Relaxed point defects in Au3Ag2Sc5O10 (C2/m)

Each is one defect in a periodic cell, named by the atoms that it adds and removes. Nearby atoms may have rearranged, and its site needn't be the most stable one. Unless it was free, the lattice is the bulk crystal's, which may come from another functional.

N in place of one O atom (Ag12Au18NO59Sc30, charge +1, atomic moments summing to 1.8 μB), loosely relaxed in r2SCAN:
120
Lattice="0 -9.6644 0 -3.7068 0 12.2927 -12.072 -4.8322 -6.154" pbc="T T T"
O -9.268 -12.883 -4.052
O -12.086 -11.278 -4.122
O -9.274 -9.67 -4.053
O -12.089 -8.057 -4.119
O -9.283 -6.458 -4.051
O -12.084 -4.835 -4.12
Sc -10.226 -11.277 -3.07
Sc -10.23 -8.061 -3.066
Sc -7.455 -6.478 -3.056
Sc -10.221 -4.836 -3.075
Sc -7.435 -3.193 -3.052
Sc -7.452 -9.666 -3.05
O -11.16 -12.891 -2.088
O -11.17 -9.671 -2.084
O -5.549 -9.658 -2.062
O -11.163 -6.443 -2.085
O -5.556 -6.44 -2.069
O -5.546 -3.206 -2.058
O -8.363 -11.266 -2.006
O -8.374 -8.078 -2.002
O -8.338 -4.831 -2.039
Ag -11.132 -12.892 -0.003
Au -8.379 -11.283 0.022
Ag -11.142 -9.671 0.005
Au -5.542 -9.658 -0.028
Au -8.391 -8.067 0.024
Ag -2.799 -8.048 -0.01
Ag -11.135 -6.45 -0.001
Au -5.552 -6.446 -0.034
Au -0.006 -6.45 0.003
Au -8.365 -4.836 -0.001
Ag -2.809 -4.83 -0.009
Au -5.546 -3.22 -0.024
Au -0.004 -3.228 0.005
Ag -2.797 -1.606 -0.006
Au 0 -0.003 0.005
O -13.931 -11.272 2.026
O -5.574 -9.664 2.003
O -13.932 -8.054 2.027
O -5.575 -6.444 1.999
O -13.93 -4.831 2.024
O -8.367 -4.834 2.038
O -5.573 -3.222 2.005
O -11.124 -12.881 2.086
O -8.372 -11.274 2.055
O -11.12 -9.666 2.096
O -8.375 -8.059 2.057
O -2.773 -8.053 2.079
O -11.125 -6.449 2.085
O -2.777 -4.832 2.08
O -2.773 -1.611 2.083
Sc -6.479 -11.275 3.046
Sc -6.481 -8.053 3.044
Sc -6.481 -4.833 3.044
Sc -14.849 -12.883 3.067
Sc -12.073 -11.275 3.077
Sc -14.851 -9.662 3.072
Sc -9.303 -9.666 3.093
Sc -3.709 -9.664 3.065
Sc -12.074 -8.055 3.075
Sc -0.932 -8.055 3.076
Sc -14.848 -6.441 3.072
Sc -9.303 -6.443 3.075
Sc -3.709 -6.444 3.066
Sc -12.07 -4.833 3.067
Sc -0.936 -4.836 3.076
Sc -9.302 -3.223 3.077
Sc -3.709 -3.221 3.068
Sc -0.932 -1.613 3.08
O -4.665 -8.052 4.045
O -4.667 -4.833 4.047
O -4.664 -1.609 4.048
O -13.005 -12.889 4.062
O -10.206 -11.279 4.136
O -13.009 -9.665 4.064
O -7.407 -9.664 4.083
O -1.854 -9.664 4.12
O -10.207 -8.05 4.134
O -13.003 -6.44 4.061
O -7.413 -6.442 4.081
O -1.855 -6.446 4.121
O -10.198 -4.832 4.109
O -7.411 -3.222 4.08
O -1.855 -3.224 4.122
Ag -12.999 -12.882 6.15
Au -7.394 -9.659 6.116
Ag -4.645 -8.049 6.137
Ag -13 -6.459 6.149
Au -7.396 -6.445 6.116
Ag -4.651 -4.828 6.139
Au -7.393 -3.21 6.117
Ag -4.643 -1.605 6.14
Au -1.856 -0.002 6.148
Au -10.232 -11.266 6.166
Ag -12.987 -9.669 6.152
Au -10.236 -8.064 6.164
Au -1.858 -6.446 6.15
Au -10.2 -4.839 6.154
Au -1.855 -3.227 6.151
O -7.415 -9.658 8.147
N -10.251 -4.847 8.084
O -10.22 -11.251 8.2
O -10.226 -8.079 8.198
O -4.618 -8.051 8.228
O -7.422 -6.433 8.151
O -4.619 -4.827 8.228
O -7.414 -3.214 8.151
O -4.615 -1.602 8.23
Sc -8.326 -11.266 9.19
Sc -5.554 -9.658 9.217
Sc -8.332 -8.051 9.188
Sc -5.554 -6.441 9.205
Sc -8.33 -4.818 9.214
Sc -5.553 -3.211 9.208
O -6.514 -8.045 10.192
O -6.512 -4.825 10.191
O -6.509 -1.603 10.194
O -3.696 -9.66 10.268
O -3.7 -6.442 10.266
O -3.698 -3.218 10.268

N in place of one O atom (Ag12Au18NO59Sc30, atomic moments summing to 0.8 μB), relaxed in r2SCAN:
120
Lattice="0 -9.6644 0 -3.7068 0 12.2927 -12.072 -4.8322 -6.154" pbc="T T T"
Au -12.07 -11.27 -6.15
N -12.031 -4.838 -4.234
O -12.086 -11.275 -4.119
O -12.088 -8.057 -4.12
O -9.244 -12.875 -4.035
O -9.267 -9.662 -4.045
O -9.246 -6.446 -4.035
Sc -10.218 -11.276 -3.071
Sc -10.22 -8.047 -3.074
Sc -7.444 -9.664 -3.048
Sc -7.431 -6.445 -3.042
Sc -10.189 -4.827 -3.046
Sc -7.431 -3.217 -3.043
O -11.163 -12.889 -2.089
O -11.159 -9.663 -2.086
O -5.543 -9.664 -2.066
O -11.168 -6.434 -2.096
O -5.533 -6.446 -2.064
O -5.532 -3.219 -2.063
O -8.353 -11.273 -2.005
O -8.355 -8.055 -2.006
O -8.311 -4.831 -1.995
Ag -11.122 -12.887 0.003
Au -13.922 -11.283 -0.006
Au -8.388 -11.278 0.027
Ag -11.124 -9.664 0.006
Au -5.542 -9.663 -0.029
Au -8.39 -8.058 0.026
Ag -2.813 -8.054 -0.008
Ag -11.125 -6.443 -0.002
Au -5.537 -6.442 -0.027
Au -8.372 -4.836 0.035
Ag -2.801 -4.834 -0.003
Au -5.536 -3.22 -0.026
Au 0 -3.233 0.004
Ag -2.81 -1.622 -0.009
O -13.928 -11.274 2.021
O -5.581 -9.667 2.005
O -13.931 -8.058 2.023
O -5.581 -6.443 2.007
O -13.925 -4.837 2.018
O -5.58 -3.226 2.008
O -11.123 -12.889 2.098
O -8.385 -11.281 2.065
O -11.124 -9.669 2.099
O -8.386 -8.058 2.063
O -2.783 -8.049 2.086
O -11.123 -6.446 2.095
O -8.385 -4.837 2.07
O -2.772 -4.834 2.09
O -2.791 -1.622 2.087
Sc -6.487 -11.279 3.044
Sc -6.488 -8.057 3.043
Sc -6.488 -4.836 3.049
Sc -12.073 -11.28 3.083
Sc -14.85 -9.667 3.069
Sc -9.304 -9.67 3.1
Sc -3.718 -9.667 3.06
Sc -12.073 -8.057 3.079
Sc -0.942 -8.057 3.081
Sc -14.848 -6.446 3.063
Sc -9.305 -6.449 3.101
Sc -3.717 -6.445 3.064
Sc -12.073 -4.837 3.08
Sc -0.929 -4.834 3.08
Sc -9.305 -3.226 3.102
Sc -3.718 -3.226 3.068
Sc -0.95 -1.612 3.075
O -4.669 -8.057 4.042
O -4.668 -4.837 4.048
O -4.67 -1.613 4.045
O -13.014 -12.89 4.06
O -10.213 -11.281 4.14
O -13.011 -9.668 4.061
O -7.409 -9.668 4.078
O -1.859 -9.667 4.117
O -10.213 -8.06 4.139
O -13.012 -6.448 4.061
O -7.409 -6.449 4.081
O -1.854 -6.448 4.12
O -10.214 -4.838 4.139
O -7.408 -3.224 4.082
O -1.857 -3.226 4.123
Au -7.395 -9.665 6.116
Ag -4.662 -8.054 6.133
Au -7.394 -6.444 6.12
Au -15.764 -4.836 6.132
Ag -4.661 -4.836 6.141
Au -7.394 -3.222 6.12
Au -1.854 -3.223 6.15
Ag -4.658 -1.616 6.136
Au -1.854 -0.004 6.144
Ag -12.966 -12.886 6.158
Au -10.236 -11.278 6.175
Ag -12.976 -9.665 6.154
Au -10.236 -8.059 6.174
Ag -12.958 -6.444 6.159
Au -10.234 -4.837 6.175
O -7.418 -9.664 8.15
O -10.22 -11.27 8.214
O -10.221 -8.057 8.213
O -4.619 -8.049 8.222
O -7.415 -6.442 8.154
O -10.218 -4.831 8.213
O -4.616 -4.834 8.232
O -7.415 -3.221 8.154
O -4.616 -1.618 8.224
Sc -8.323 -11.273 9.192
Sc -5.554 -9.666 9.2
Sc -8.325 -8.055 9.191
Sc -2.776 -8.057 9.207
Sc -5.554 -6.445 9.217
Sc -8.324 -4.832 9.193
Sc -5.555 -3.223 9.215
O -3.696 -9.664 10.24
O -6.503 -8.06 10.19
O -6.503 -4.834 10.195
O -6.502 -1.61 10.189
O -3.691 -6.449 10.265
O -3.693 -3.224 10.266

N in place of one O atom (Ag24Au36NO119Sc60, charge -1), loosely relaxed in r2SCAN:
240
Lattice="-3.7068 -9.6644 12.2927 3.7068 -9.6644 -12.2927 10.2186 1.6107 12.3003" pbc="T T T"
N 3.711 -9.661 -10.311
Sc 2.804 -11.239 -9.294
Sc 5.524 -9.658 -9.264
Sc 2.805 -8.082 -9.295
O 4.625 -8.033 -8.226
Ag 4.645 -11.281 -6.137
Au 7.407 -9.665 -6.114
Ag 4.646 -8.049 -6.138
O 1.845 -12.89 -4.114
O 1.843 -9.67 -4.12
O 7.396 -9.667 -4.073
O 1.845 -6.451 -4.115
O 4.65 -11.278 -4.041
O 4.65 -8.056 -4.042
Sc 3.701 -12.889 -3.056
Sc 3.701 -9.667 -3.062
Sc 9.297 -9.667 -3.094
Sc 3.702 -6.446 -3.057
Sc 6.473 -11.276 -3.045
Sc 6.474 -8.054 -3.047
O 2.759 -14.499 -2.076
O 2.76 -11.277 -2.079
O 8.372 -11.278 -2.06
O 2.76 -8.058 -2.079
O 8.373 -8.057 -2.062
O 2.759 -4.836 -2.077
O 5.566 -12.886 -2.003
O 5.565 -9.665 -2.007
O 5.566 -6.445 -2.003
Au 0.003 -16.095 -0.005
Ag 2.791 -14.5 0.018
Au 0 -12.884 0.001
Au 5.539 -12.883 0.031
Ag 2.794 -11.275 0.014
Au 8.382 -11.277 -0.021
Au 0.002 -9.665 -0.003
Au 5.537 -9.663 0.028
Ag 11.153 -9.654 -0.015
Ag 2.794 -8.055 0.013
Au 8.38 -8.055 -0.024
Au 0.001 -6.446 0.001
Au 5.539 -6.444 0.031
Ag 2.792 -4.832 0.017
Au 0.004 -3.234 -0.006
Au 5.541 -3.219 0.036
Ag 2.763 -1.601 0.018
O 0.008 -16.062 2.025
O -0.002 -12.875 2.032
O 8.353 -11.278 2.013
O 0.001 -9.659 2.026
O 8.349 -8.053 2.01
O -0.003 -6.442 2.032
O 8.355 -4.83 2.013
O 0.009 -3.257 2.024
O 2.833 -17.687 2.112
O 2.809 -14.482 2.11
O 5.551 -12.88 2.067
O 2.806 -11.266 2.106
O 5.548 -9.662 2.065
O 11.127 -9.674 2.078
O 2.806 -8.051 2.105
O 5.551 -6.442 2.067
O 11.127 -6.429 2.078
O 2.81 -4.836 2.109
O 5.555 -3.219 2.073
O 2.833 -1.632 2.112
Sc 7.451 -9.663 3.048
Sc 7.453 -6.442 3.049
Sc 1.854 -16.106 3.091
Sc -0.926 -14.497 3.087
Sc 4.629 -14.494 3.099
Sc 1.856 -12.879 3.088
Sc 7.45 -12.886 3.051
Sc -0.923 -11.268 3.069
Sc 4.629 -11.271 3.1
Sc 10.232 -11.27 3.074
Sc 1.856 -9.657 3.088
Sc 4.63 -8.05 3.099
Sc 10.232 -8.051 3.061
Sc -0.923 -8.048 3.069
Sc 1.856 -6.435 3.087
Sc -0.926 -4.82 3.087
Sc 4.63 -4.828 3.099
Sc 10.232 -4.831 3.074
Sc 1.854 -3.21 3.091
Sc 7.451 -3.22 3.051
Sc 4.627 -1.604 3.122
O 9.269 -12.894 4.043
O 9.264 -9.663 4.047
O 9.266 -6.441 4.047
O 9.272 -3.208 4.044
O 3.727 -16.093 4.149
O 0.918 -14.479 4.074
O 6.529 -14.496 4.085
O 3.723 -12.878 4.144
O 0.914 -11.265 4.069
O 6.525 -11.274 4.084
O 12.071 -11.287 4.125
O 3.72 -9.661 4.142
O 6.524 -8.053 4.084
O 0.914 -8.05 4.069
O 12.071 -8.049 4.116
O 3.723 -6.444 4.143
O 0.918 -4.837 4.074
O 6.529 -4.832 4.086
O 12.073 -4.811 4.123
O 0.918 -1.62 4.068
O 6.542 -1.608 4.088
O 3.726 -3.23 4.15
O 3.743 0.002 4.151
Au 6.53 -14.496 6.122
Au -1.853 -12.882 6.144
Ag 9.277 -12.887 6.136
Au 6.529 -11.277 6.122
Au -1.846 -9.663 6.138
Ag 9.278 -9.664 6.139
Au 6.528 -8.056 6.121
Au 12.061 -8.055 6.144
Au -1.854 -6.446 6.145
Ag 9.279 -6.444 6.139
Au 6.532 -4.834 6.123
Au 12.065 -4.825 6.149
Ag 9.278 -3.22 6.136
Au 6.538 -1.614 6.125
Au 3.692 -16.098 6.182
Ag 0.94 -14.494 6.166
Au 3.688 -12.88 6.179
Ag 0.94 -11.274 6.163
Au 12.064 -11.285 6.151
Au 3.685 -9.663 6.176
Ag 0.94 -8.054 6.163
Au 3.687 -6.446 6.177
Ag 0.94 -4.836 6.166
Au 3.693 -3.23 6.183
O 6.491 -17.721 8.155
O 3.69 -16.106 8.22
O 9.299 -16.102 8.216
O 6.494 -14.497 8.157
O -1.859 -12.896 8.175
O 3.689 -12.887 8.218
O 9.303 -12.888 8.229
O 6.497 -11.279 8.157
O -1.85 -9.669 8.167
O 3.688 -9.666 8.215
O 9.303 -9.672 8.232
O 6.498 -8.057 8.156
O 9.303 -6.451 8.232
O -1.86 -6.445 8.175
O 3.688 -6.444 8.216
O 6.497 -4.835 8.159
O 3.69 -3.225 8.221
O 9.303 -3.234 8.23
O 6.493 -1.618 8.16
O 0.945 -14.498 8.26
O 0.945 -11.278 8.258
O 0.945 -8.055 8.258
O 0.943 -4.836 8.26
Sc 5.591 -16.111 9.2
Sc 8.363 -14.503 9.208
Sc -0.008 -12.887 9.241
Sc 5.588 -12.89 9.199
Sc 11.14 -12.894 9.225
Sc 8.363 -11.283 9.213
Sc -0.007 -9.667 9.24
Sc 5.587 -9.668 9.194
Sc 11.142 -9.671 9.225
Sc 8.363 -8.061 9.211
Sc -0.009 -6.448 9.241
Sc 5.588 -6.446 9.194
Sc 11.142 -6.45 9.224
Sc 8.363 -4.839 9.213
Sc 5.588 -3.225 9.203
Sc 11.141 -3.226 9.224
Sc 8.362 -1.619 9.208
Sc 2.767 -14.497 9.255
Sc 2.766 -11.276 9.251
Sc 2.766 -8.054 9.251
Sc 2.765 -4.833 9.253
O 7.418 -16.115 10.182
O 4.668 -14.499 10.234
O 7.412 -12.891 10.191
O -0.951 -11.277 10.213
O 4.667 -11.277 10.229
O 7.411 -9.67 10.189
O -0.951 -8.058 10.214
O 4.667 -8.058 10.227
O 7.411 -6.45 10.189
O 4.666 -4.839 10.23
O 7.413 -3.229 10.193
O 7.417 -0.005 10.182
O 10.22 -14.504 10.262
O 1.86 -12.885 10.293
O 10.221 -11.28 10.269
O 1.861 -9.665 10.292
O 10.221 -8.06 10.267
O 1.86 -6.445 10.292
O 10.222 -4.839 10.268
O 10.22 -1.615 10.261
Ag 7.449 -16.118 12.278
Au 4.678 -14.496 12.272
Ag 7.427 -12.887 12.285
Au 4.678 -11.275 12.267
Au 1.834 -9.664 12.328
Ag 7.425 -9.664 12.28
Ag -0.944 -8.064 12.311
Au 4.678 -8.055 12.265
Au 1.833 -6.444 12.328
Ag 7.426 -6.441 12.28
Au 4.677 -4.835 12.268
Ag 7.428 -3.218 12.286
Au 10.216 1.61 12.302
O 4.651 -11.274 14.299
O 4.652 -8.052 14.297
O 4.649 -4.83 14.3
O 7.457 -12.877 14.376
O 1.849 -9.662 14.365
O 7.46 -9.659 14.369
O 1.848 -6.439 14.365
O 7.459 -6.442 14.369
O 7.456 -3.224 14.377
Sc 3.745 -9.664 15.34
Sc 6.517 -8.051 15.348
Sc 3.744 -6.442 15.341
Sc 6.517 -11.271 15.351
Sc 0.918 -8.057 15.415
Sc 6.516 -4.831 15.35
O 5.571 -9.657 16.331
O 5.569 -6.444 16.331
O 8.371 -11.257 16.414
O 2.836 -8.051 16.378
O 8.372 -8.048 16.409
O 8.369 -4.839 16.414
Ag 5.57 -9.667 18.42
Au 2.83 -8.054 18.415
Ag 5.569 -6.437 18.42
O 5.592 -9.684 20.509
Sc 7.43 -9.664 21.513
Sc 4.666 -8.061 21.492
Sc 7.428 -6.457 21.514
O 6.513 -8.061 22.517
